Relaxed structures from a DFT study of an N vacancy near the interface of SiO2 on Si3N4

They can include metastable forms and reference structures, such as a clean host or a free molecule. Learned potentials proposed many of the starting structures, and made any amorphous part.

A periodic cell (H11N80O75Si97, charge -2, net moment 1 μB), relaxed in r2SCAN:
263
Lattice="11.3 0 0 0 11.3 0 0.0291 0.0511 25.4063" pbc="T T T"
O 6.244 10.265 0.018
Si 6.893 8.783 0.216
Si 3.216 9.762 0.297
O 10.68 10.577 0.264
O 9.069 5.9 0.389
N 1.839 6.481 0.36
N 10.733 7.873 0.415
Si 9.777 2.121 0.608
N 4.217 8.443 0.82
O 11.184 2.912 0.905
N 1.7 9.256 0.877
O 5.038 6.014 0.983
Si 1.292 2.04 1.086
N 8.435 2.95 1.107
N 3.721 11.214 1.05
Si 5.463 11.028 1.189
Si 3.631 3.932 1.439
Si 10.033 6.633 1.429
N 6.221 1.165 1.459
Si 6.373 5.088 1.581
N 9.306 0.737 1.743
O 2.68 2.603 1.709
N 6.699 8.259 1.831
Si 10.713 11.103 1.846
Si 7.82 1.519 1.917
N 11.239 5.53 2
Si 1.553 6.156 1.983
N 5.184 3.727 2.073
N 0.748 0.894 2.215
N 2.73 5.012 2.38
Si 5.068 8.562 2.365
Si 8.094 3.794 2.594
Si 1.355 9.195 2.579
Si 5.616 2.2 2.75
N 5.22 10.203 2.745
N 11.036 9.767 2.843
Si 7.278 7.001 2.863
N 9.094 7.071 2.86
Si 3.759 11.11 2.86
H 10.308 9.073 2.965
N 1.499 7.559 3.097
N 7.242 2.386 3.334
Si 10.993 4.612 3.432
H 3.597 7.097 3.441
N 2.421 10.212 3.495
N 4.35 1.318 3.635
N 0.903 3.434 3.735
N 9.519 3.822 3.664
N 4.428 7.616 3.68
Si 0.73 1.706 3.831
Si 2.394 4.267 3.875
H 9.728 1.819 4.049
N 10.484 1.27 4.43
Si 9.613 6.692 4.487
N 11.139 6.006 4.619
N 6.825 7.45 4.582
Si 1.32 6.931 4.743
N 2.399 5.69 4.765
N 1.988 1.156 4.895
N 3.431 3.551 5.031
Si 3.552 1.889 5.1
H 7.477 2.345 5.149
N 8.384 5.528 5.058
Si 1.92 10.729 5.085
Si 5.246 7.27 5.153
Si 9.009 3.991 5.367
N 0.355 10.411 5.655
Si 10.303 0.305 5.774
N 9.269 7.747 5.828
N 8.083 2.664 5.915
Si 7.773 6.836 5.89
Si 3.314 5.018 5.978
N 4.871 5.706 6.011
N 1.842 7.719 6.228
N 3.095 10.145 6.215
H 10.806 5 6.319
H 5.593 10.707 6.257
N 8.948 10.659 6.265
N 10.145 4.279 6.591
N 5.072 8.303 6.577
N 4.213 1.535 6.663
Si 3.357 8.539 6.809
Si 9.311 9.055 6.875
Si 4.348 11.122 6.896
N 10.752 0.839 7.314
N 2.289 5.185 7.388
Si 5.811 5.276 7.41
N 7.018 6.557 7.388
Si 0.379 10.633 7.365
Si 7.496 2.468 7.514
N 6.092 3.548 7.604
Si 1.827 6.801 7.75
N 7.725 9.153 7.757
Si 8.036 10.887 7.757
N 6.836 0.843 7.88
Si 6.347 8.139 7.858
N 10.779 9.273 7.929
N 1.646 0.194 8.139
Si 4.699 2.56 8.055
N 0.606 3.142 8.209
Si 10.264 3.768 8.183
N 3.173 7.69 8.328
Si 0.54 1.477 8.441
N 8.943 2.692 8.489
Si 1.963 4.047 8.615
N 4.282 10.8 8.61
N 4.925 5.54 8.836
N 3.298 3.104 8.865
N 0.581 6.957 8.944
Si 5.689 0.36 9.186
N 8.906 11.169 9.215
Si 0.256 8.618 9.297
Si 4.304 7.005 9.434
Si 2.655 10.946 9.397
N 10.22 4.847 9.527
N 5.625 8.135 9.473
Si 9.43 1.48 9.635
N 5.156 1.867 9.648
H 5.272 4.958 9.589
N 1.714 9.536 9.858
N 11.116 1.327 10.016
H 9.356 4.821 10.049
N 1.684 4.813 10.148
Si 0.227 5.73 10.174
N 6.458 10.647 10.292
Si 3.62 2.256 10.379
N 2.592 0.904 10.591
Si 8.038 11.188 10.68
Si 5.836 9.149 10.84
N 10.888 8.721 10.876
N 8.382 1.59 10.982
N 3.838 6.488 11.022
H 8.778 7.087 10.99
Si 2.899 5.004 11.33
Si 0.732 1.094 11.496
Si 1.148 9.289 11.459
N 3.663 3.469 11.684
Si 9.955 7.57 11.729
N 11.13 6.262 11.805
N 4.423 9.183 11.907
O 6.984 8.742 11.953
Si 3.716 7.644 12.295
N 0.913 10.743 12.272
N 8.622 10.778 12.264
N 1.998 8.037 12.398
Si 8.96 1.204 12.534
N 10.582 1.641 12.687
O 2.196 5.425 12.754
Si 1.113 6.628 12.903
O 5.575 4.713 12.952
Si 7.361 9.955 13.011
N 6.005 11.068 13.054
Si 4.452 3.538 13.254
N 9.579 8.178 13.293
Si 4.533 10.246 13.321
H 10.11 9.028 13.464
O 3.206 11.134 13.584
O 7.895 1.675 13.702
O 5.27 2.223 13.659
N 4.623 7.047 13.741
Si 1.619 10.8 13.801
Si 5.974 5.957 13.906
O 7.428 6.742 13.888
Si 6.393 1.143 13.992
Si 11.314 1.932 14.146
O 1.084 3.145 14.248
O 0.777 6.885 14.489
Si 8.384 7.947 14.494
O 3.518 3.789 14.614
O 0.84 0.613 14.651
N 7.519 9.436 14.659
O 1.419 9.462 14.685
N 4.795 9.537 14.911
Si 4.463 7.909 15.229
O 10.209 2.239 15.284
O 6.161 5.171 15.329
Si 2.178 3.314 15.429
Si 1.465 8.038 15.423
O 6.309 0.514 15.508
Si 6.232 10.171 15.647
O 2.984 7.628 15.794
O 9.102 7.75 15.933
O 2.399 1.888 16.243
O 5.559 7.399 16.346
O 1.492 4.361 16.528
Si 6.285 5.982 16.714
O 10.445 5.754 16.839
Si 10.224 1.995 16.859
O 0.784 8.224 16.877
O 8.737 1.516 17.211
Si 9.268 6.79 17.218
O 0.07 0.957 17.306
O 7.778 6.13 17.339
O 6.143 9.941 17.271
Si 1.678 0.893 17.358
Si 0.167 4.659 17.457
O 1.961 10.566 17.467
O 10.559 3.346 17.66
O 5.446 5.129 17.76
Si 1.205 9.244 18.081
O 4.691 2.776 18.357
Si 7.957 1.78 18.585
O 7.269 3.25 18.605
O 9.647 7.518 18.633
Si 5.832 10.75 18.649
O 2.264 1.557 18.725
Si 5.79 3.908 18.743
O 11.083 9.709 18.719
O 4.373 0.14 18.784
O 6.818 0.694 18.756
O 0.525 5.151 18.945
Si 3.828 1.634 19.122
O 2.077 8.392 19.189
Si 9.976 8.843 19.527
O 9.033 1.509 19.749
O 8.562 9.576 19.78
O 6.041 9.826 19.974
O 5.732 4.619 20.189
O 3.839 6.56 20.196
Si 0.718 4.986 20.541
Si 2.51 7.47 20.48
O 3.932 2.133 20.653
O 1.83 3.819 20.707
Si 7.387 9.819 20.891
O 1.326 6.446 20.964
O 10.623 8.718 21.023
Si 4.838 5.624 21.095
Si 8.993 0.974 21.274
O 10.657 4.555 21.368
Si 3.127 3.253 21.496
O 7.695 11.3 21.535
O 10.276 11.34 21.575
O 2.917 8.45 21.714
O 3.978 4.555 21.965
O 5.785 6.548 21.995
O 7.31 8.671 22.029
O 9.015 2.372 22.089
Si 10.87 9.932 22.107
O 1.148 10.24 22.321
Si 10.05 3.549 22.548
O 2.668 2.437 22.781
Si 6.819 7.381 22.928
Si 2.215 9.199 22.959
O 0.028 2.726 23.079
O 8.057 6.41 23.322
O 10.166 9.44 23.463
Si 1.478 2.939 23.726
O 9.27 4.279 23.761
O 1.583 4.607 23.803
O 1.306 8.14 23.787
O 3.224 9.859 24.046
O 3.781 6.551 24.081
N 6.154 7.83 24.434
Si 8.289 5.332 24.549
H 9.802 1.641 24.656
Si 2.66 5.498 24.653
O 1.649 1.874 24.93
Si 10.017 9.294 25.067
Si 4.787 7.175 25.247
O 3.505 4.26 25.271
O 6.929 4.921 25.317
O 8.468 9.058 25.315
Si 1.1 7.982 25.384

A periodic cell (H11N80O75Si97, charge -2, net moment 1 μB), relaxed in r2SCAN:
263
Lattice="11.3 0 0 0 11.3 0 0.0291 0.0511 25.4063" pbc="T T T"
N 1.791 6.481 0.319
Si 6.898 8.501 0.306
Si 3.291 9.686 0.337
O 6.393 10.051 0.251
O 8.899 5.917 0.436
N 10.728 7.858 0.419
O 10.394 10.59 0.381
Si 9.638 2.305 0.708
O 4.995 5.764 0.673
N 4.226 8.283 0.842
O 11.113 2.976 0.896
Si 6.129 4.569 0.886
N 1.707 9.283 0.86
Si 1.123 1.989 1.035
N 3.891 11.091 1.114
N 8.342 3.205 1.243
Si 3.406 3.788 1.261
Si 10.009 6.626 1.432
Si 5.635 10.868 1.384
N 4.979 3.329 1.502
O 2.498 2.513 1.672
N 6.385 0.994 1.756
N 9.263 0.977 1.901
Si 1.532 6.132 1.945
N 6.667 7.778 1.872
Si 10.564 11.16 1.936
N 11.215 5.513 1.973
N 0.657 0.874 2.212
Si 7.811 1.813 2.159
N 2.722 4.95 2.302
Si 5.092 8.325 2.409
Si 7.707 4.327 2.55
Si 1.313 9.206 2.565
Si 5.481 2.163 2.671
N 9.237 7.168 2.946
N 10.988 9.776 2.857
N 5.258 9.971 2.857
Si 3.813 10.969 2.906
N 1.506 7.55 3.047
H 10.29 9.044 2.975
Si 7.501 6.774 3.079
N 6.942 2.844 3.326
Si 10.943 4.604 3.42
H 3.686 6.799 3.531
N 2.403 10.179 3.503
N 4.322 1.236 3.627
N 9.435 3.904 3.638
N 0.879 3.438 3.73
N 4.448 7.43 3.728
Si 0.719 1.71 3.824
Si 2.387 4.246 3.829
H 9.754 1.912 4.109
N 10.48 1.301 4.461
N 11.225 5.994 4.638
Si 9.735 6.733 4.587
N 2.474 5.679 4.704
Si 1.386 6.921 4.702
N 6.88 7.398 4.657
N 1.974 1.151 4.891
N 3.459 3.525 4.959
Si 3.545 1.861 5.087
Si 1.912 10.725 5.088
H 7.319 2.546 5.182
N 8.529 5.589 5.198
Si 5.295 7.207 5.202
Si 9.036 3.988 5.333
N 0.351 10.425 5.672
Si 10.313 0.337 5.804
N 8.038 2.708 5.896
Si 3.347 4.986 5.942
N 9.334 7.805 5.887
N 4.906 5.664 6.045
Si 7.854 6.866 5.988
H 10.978 4.763 6.228
N 1.892 7.708 6.191
N 3.109 10.15 6.21
H 5.6 10.708 6.278
N 8.957 10.696 6.296
N 10.249 4.119 6.519
N 5.099 8.289 6.581
N 4.214 1.544 6.659
Si 3.384 8.536 6.793
Si 9.346 9.106 6.924
Si 4.352 11.132 6.906
N 10.779 0.858 7.34
N 2.303 5.172 7.348
Si 0.403 10.657 7.381
Si 7.508 2.483 7.513
Si 5.834 5.275 7.458
N 7.04 6.566 7.451
N 6.107 3.552 7.64
Si 1.848 6.797 7.718
N 7.736 9.172 7.779
Si 8.031 10.91 7.773
N 6.835 0.861 7.889
Si 6.36 8.153 7.884
N 10.809 9.308 7.962
Si 4.715 2.562 8.066
Si 10.298 3.75 8.15
N 1.674 0.203 8.155
N 0.641 3.142 8.241
N 3.186 7.688 8.314
Si 0.569 1.484 8.47
N 8.958 2.696 8.479
Si 1.992 4.06 8.61
N 4.296 10.809 8.619
N 3.321 3.115 8.872
N 4.93 5.549 8.868
N 0.608 6.972 8.925
Si 5.698 0.371 9.198
N 8.911 11.187 9.225
Si 0.297 8.628 9.306
Si 4.306 7.021 9.444
Si 2.677 10.955 9.415
N 10.243 4.857 9.478
N 5.622 8.156 9.488
Si 9.442 1.495 9.64
H 5.271 4.976 9.632
N 5.166 1.873 9.665
H 9.348 4.903 9.943
N 1.75 9.541 9.879
N 11.126 1.33 10.033
N 1.708 4.838 10.136
Si 0.242 5.742 10.15
N 6.467 10.661 10.305
Si 3.633 2.271 10.39
N 2.605 0.919 10.605
Si 8.046 11.208 10.69
N 10.915 8.73 10.88
Si 5.841 9.166 10.855
N 8.395 1.609 10.99
N 3.843 6.51 11.034
H 8.792 7.112 10.983
Si 2.909 5.023 11.332
Si 0.74 1.105 11.512
Si 1.167 9.302 11.474
N 3.678 3.49 11.689
Si 9.972 7.583 11.726
N 11.142 6.269 11.789
N 4.429 9.2 11.922
O 6.991 8.756 11.964
Si 3.725 7.66 12.31
N 0.923 10.755 12.285
N 8.631 10.795 12.271
N 2.007 8.049 12.416
Si 8.971 1.22 12.542
N 10.592 1.653 12.7
O 2.2 5.433 12.756
Si 1.117 6.636 12.902
O 5.597 4.732 12.958
Si 7.37 9.971 13.018
N 6.014 11.083 13.065
Si 4.471 3.559 13.255
N 9.598 8.189 13.294
Si 4.54 10.263 13.334
H 10.128 9.041 13.46
O 3.212 11.148 13.604
O 7.909 1.689 13.715
O 5.285 2.24 13.662
N 4.636 7.06 13.752
Si 1.624 10.814 13.816
Si 5.994 5.977 13.912
O 7.447 6.763 13.891
Si 6.405 1.159 14.001
Si 0.031 1.951 14.153
O 1.118 3.149 14.228
O 0.778 6.894 14.49
Si 8.403 7.965 14.499
O 3.542 3.812 14.618
O 0.843 0.625 14.667
O 1.417 9.474 14.694
N 7.534 9.452 14.664
N 4.806 9.549 14.921
Si 4.469 7.922 15.238
O 10.242 2.29 15.297
O 6.191 5.194 15.337
Si 2.197 3.333 15.42
Si 1.465 8.047 15.425
O 6.32 0.528 15.517
Si 6.245 10.184 15.651
O 2.986 7.642 15.794
O 9.115 7.772 15.944
O 2.41 1.913 16.249
O 5.559 7.412 16.361
O 1.499 4.39 16.499
Si 6.299 6.003 16.725
Si 10.249 2.029 16.87
O 10.445 5.776 16.856
O 0.787 8.24 16.883
O 8.76 1.55 17.212
Si 9.278 6.824 17.24
O 0.083 0.976 17.312
O 6.158 9.95 17.273
Si 1.691 0.911 17.359
Si 0.19 4.69 17.447
O 7.784 6.17 17.365
O 1.972 10.582 17.462
O 10.595 3.371 17.682
O 5.457 5.132 17.756
Si 1.218 9.261 18.082
O 4.699 2.783 18.369
Si 7.975 1.795 18.585
O 7.282 3.262 18.608
Si 5.844 10.766 18.643
O 6.835 0.708 18.744
O 2.274 1.566 18.731
Si 5.802 3.914 18.741
O 9.662 7.553 18.657
O 11.108 9.729 18.743
O 4.385 0.153 18.784
O 0.599 5.198 18.914
Si 3.836 1.642 19.133
O 2.1 8.409 19.182
Si 9.996 8.877 19.56
O 9.049 1.514 19.751
O 8.58 9.612 19.806
O 6.052 9.847 19.97
O 5.738 4.624 20.184
O 3.859 6.592 20.217
Si 0.758 5.008 20.51
Si 2.524 7.499 20.483
O 3.937 2.128 20.671
O 1.864 3.837 20.689
Si 7.389 9.86 20.897
O 1.346 6.467 20.964
Si 4.856 5.632 21.093
O 10.636 8.778 21.065
Si 8.979 1.017 21.29
O 10.673 4.562 21.281
O 7.677 0.045 21.539
Si 3.142 3.265 21.504
O 10.256 0.089 21.638
O 2.902 8.5 21.71
O 3.998 4.564 21.967
O 5.838 6.541 21.97
O 7.292 8.724 22.043
O 8.963 2.446 22.064
Si 10.867 9.985 22.166
O 1.148 10.293 22.395
Si 10.079 3.572 22.471
O 2.671 2.479 22.806
O 11.31 2.656 22.947
Si 6.847 7.397 22.902
Si 2.22 9.221 22.981
O 8.159 6.511 23.272
O 10.152 9.492 23.521
Si 1.41 2.945 23.677
O 9.444 4.384 23.719
O 1.396 4.645 23.661
O 1.284 8.159 23.777
O 3.655 6.535 23.969
O 3.278 9.795 24.079
Si 8.345 5.355 24.424
N 6.119 7.735 24.409
Si 2.483 5.518 24.529
H 9.568 1.802 24.76
O 6.902 4.679 24.759
O 1.489 1.848 24.875
O 3.206 4.194 25.123
Si 4.709 7.085 25.129
Si 9.943 9.258 25.109
O 8.447 8.768 25.308
Si 1.083 8.007 25.377

A periodic cell (H11N80O75Si97, net moment 1 μB), relaxed in r2SCAN:
263
Lattice="11.3 0 0 0 11.3 0 0.0291 0.0511 25.4063" pbc="T T T"
O 6.247 10.164 0.076
Si 6.897 8.682 0.236
N 1.796 6.453 0.338
Si 3.236 9.69 0.314
O 10.606 10.599 0.302
N 10.709 7.863 0.39
O 8.915 5.928 0.451
Si 9.673 2.179 0.625
N 4.213 8.315 0.824
O 11.106 2.915 0.895
O 5.166 5.921 0.898
N 1.697 9.23 0.877
Si 1.186 2.004 1.055
Si 6.248 4.705 1.128
N 3.77 11.12 1.099
N 8.338 3.025 1.187
Si 5.502 10.904 1.273
Si 3.497 3.832 1.366
Si 9.979 6.672 1.432
N 6.277 1.015 1.622
O 2.572 2.539 1.7
N 9.277 0.818 1.792
N 5.097 3.505 1.779
N 6.682 8.05 1.846
Si 10.655 11.114 1.879
Si 7.803 1.576 2.043
N 11.174 5.538 1.989
Si 1.514 6.135 1.963
N 0.694 0.884 2.223
N 2.703 4.968 2.347
Si 5.04 8.388 2.369
Si 7.97 3.935 2.622
Si 1.327 9.178 2.577
Si 5.537 2.129 2.737
N 5.208 10.035 2.798
N 9.198 7.251 2.94
N 11.017 9.77 2.851
Si 3.765 11.005 2.899
H 10.309 9.06 2.996
N 1.477 7.535 3.081
Si 7.705 8.189 3.223
N 7.103 2.561 3.355
Si 10.945 4.624 3.425
H 3.704 6.822 3.515
N 2.394 10.174 3.522
N 4.323 1.248 3.653
N 0.847 3.438 3.734
N 9.414 3.918 3.651
N 4.45 7.478 3.706
Si 0.696 1.706 3.825
Si 2.358 4.251 3.864
H 9.695 1.872 4.078
N 10.443 1.299 4.436
Si 9.64 6.702 4.547
N 11.145 5.976 4.634
N 2.412 5.68 4.742
Si 1.325 6.918 4.73
N 6.883 7.68 4.717
N 1.951 1.154 4.896
N 3.434 3.536 4.99
Si 3.52 1.871 5.108
N 8.345 5.599 5.087
Si 1.884 10.725 5.095
H 7.357 2.457 5.176
Si 5.283 7.292 5.188
Si 8.941 4.049 5.388
N 0.316 10.424 5.666
Si 10.268 0.32 5.77
N 8.01 2.721 5.922
N 9.33 7.755 5.898
Si 3.337 5.014 5.953
N 4.904 5.703 6.003
Si 7.804 6.905 5.968
N 1.832 7.709 6.217
N 3.053 10.156 6.248
H 10.815 4.962 6.294
N 8.915 10.681 6.275
H 5.539 10.694 6.39
N 10.115 4.286 6.585
N 5.036 8.303 6.608
N 4.165 1.547 6.688
Si 3.327 8.539 6.82
Si 9.311 9.091 6.912
Si 4.275 11.141 6.966
N 10.728 0.873 7.3
N 2.301 5.185 7.371
Si 5.798 5.293 7.437
N 7.005 6.578 7.428
Si 0.357 10.666 7.374
Si 7.449 2.496 7.528
N 6.048 3.559 7.65
Si 1.813 6.799 7.744
N 7.702 9.169 7.766
Si 7.98 10.907 7.753
N 6.787 0.875 7.911
Si 6.321 8.158 7.883
N 10.767 9.316 7.963
Si 4.66 2.566 8.09
N 1.623 0.236 8.152
N 0.57 3.189 8.225
Si 10.227 3.811 8.189
N 3.137 7.704 8.345
Si 0.519 1.525 8.398
N 8.908 2.726 8.48
Si 1.946 4.077 8.621
N 4.212 10.856 8.696
N 4.892 5.563 8.849
N 3.248 3.096 8.887
N 0.566 6.963 8.943
Si 5.657 0.386 9.237
N 8.875 11.196 9.194
Si 0.241 8.623 9.307
Si 2.589 10.987 9.438
Si 4.28 7.032 9.451
N 5.602 8.164 9.488
Si 9.393 1.5 9.591
N 10.203 4.863 9.551
H 5.259 4.999 9.608
N 5.091 1.876 9.711
N 1.691 9.567 9.876
N 11.083 1.316 9.969
H 9.324 4.894 10.049
N 1.686 4.833 10.162
Si 0.221 5.743 10.194
N 6.462 10.668 10.305
Si 3.561 2.312 10.424
N 2.41 1.007 10.679
Si 8.048 11.205 10.682
N 10.895 8.707 10.894
Si 5.854 9.163 10.86
N 8.429 1.61 10.99
N 3.842 6.509 11.042
H 8.78 7.079 11.033
Si 0.642 0.889 11.375
Si 2.904 5.035 11.353
Si 1.163 9.235 11.473
N 3.663 3.496 11.716
N 11.143 6.263 11.831
Si 9.959 7.562 11.763
O 7.032 8.766 11.944
N 4.453 9.2 11.928
N 8.698 10.783 12.24
Si 3.749 7.659 12.325
N 0.936 10.701 12.284
N 2.018 8.028 12.407
Si 9.073 1.198 12.501
N 10.776 1.623 12.605
O 2.205 5.424 12.781
O 5.611 4.765 12.931
Si 1.127 6.626 12.934
Si 7.431 9.966 13.013
N 6.08 11.09 13.047
Si 4.529 3.565 13.256
N 9.614 8.187 13.321
Si 4.601 10.271 13.333
H 10.18 9.01 13.509
O 3.251 11.151 13.543
O 5.406 2.269 13.607
O 8.039 1.66 13.693
N 4.654 7.076 13.758
Si 1.687 10.767 13.81
Si 6.011 5.988 13.915
O 7.46 6.779 13.902
Si 6.503 1.17 13.975
Si 0.112 1.912 14.143
O 1.206 3.093 14.188
O 0.818 6.891 14.518
Si 8.42 7.969 14.528
O 0.899 0.582 14.64
O 3.605 3.779 14.621
O 1.503 9.44 14.685
N 7.574 9.468 14.662
N 4.847 9.572 14.918
O 10.266 2.22 15.22
O 6.198 5.186 15.326
Si 4.515 7.941 15.252
Si 2.256 3.306 15.419
O 6.388 0.554 15.49
Si 1.52 8.03 15.459
Si 6.291 10.211 15.65
O 3.043 7.64 15.829
O 9.136 7.787 15.964
O 2.45 1.883 16.234
O 5.631 7.425 16.34
O 1.527 4.364 16.467
Si 6.338 5.996 16.716
Si 10.258 2.006 16.816
O 10.509 5.799 16.835
O 0.819 8.245 16.891
O 8.774 1.536 17.178
Si 9.316 6.81 17.238
O 0.111 0.982 17.271
O 7.833 6.13 17.335
O 6.189 9.975 17.264
Si 1.718 0.907 17.365
Si 0.216 4.675 17.418
O 1.993 10.582 17.474
O 10.582 3.376 17.578
O 5.484 5.154 17.759
Si 1.239 9.264 18.098
O 4.716 2.801 18.357
Si 7.998 1.803 18.561
O 7.306 3.27 18.577
Si 5.866 10.78 18.642
O 6.859 0.719 18.744
O 2.294 1.584 18.726
Si 5.828 3.924 18.733
O 9.689 7.528 18.659
O 11.118 9.727 18.736
O 4.405 0.166 18.765
O 0.604 5.118 18.911
Si 3.861 1.654 19.121
O 2.119 8.409 19.192
Si 10.009 8.862 19.545
O 9.074 1.533 19.73
O 8.591 9.594 19.789
O 6.066 9.852 19.964
O 5.768 4.621 20.185
O 3.876 6.573 20.21
Si 0.769 4.98 20.512
Si 2.54 7.478 20.476
O 3.969 2.129 20.661
O 1.872 3.814 20.721
O 1.354 6.447 20.939
Si 7.408 9.853 20.882
O 10.648 8.756 21.047
Si 4.873 5.62 21.09
Si 9.006 1.012 21.261
O 10.694 4.557 21.32
Si 3.17 3.25 21.505
O 7.71 11.335 21.523
O 10.287 0.084 21.598
O 2.919 8.459 21.721
O 4.017 4.555 21.973
O 5.832 6.536 21.994
O 7.314 8.713 22.035
O 8.999 2.424 22.068
Si 10.876 9.974 22.127
O 1.154 10.268 22.378
Si 10.09 3.56 22.494
O 2.708 2.443 22.803
Si 6.859 7.395 22.893
O 0.031 2.671 23.007
Si 2.218 9.198 22.965
O 8.14 6.47 23.291
O 10.141 9.48 23.478
Si 1.46 2.914 23.682
O 9.409 4.34 23.754
O 1.516 4.594 23.754
O 1.297 8.129 23.777
O 3.761 6.505 24.062
O 3.252 9.801 24.071
N 6.179 7.766 24.425
Si 8.355 5.353 24.465
Si 2.586 5.488 24.6
H 9.62 1.717 24.668
O 1.574 1.859 24.909
O 6.939 4.72 24.994
Si 9.997 9.305 25.072
O 3.418 4.244 25.224
Si 4.797 7.109 25.188
Si 1.077 7.969 25.368
O 8.467 9.016 25.394
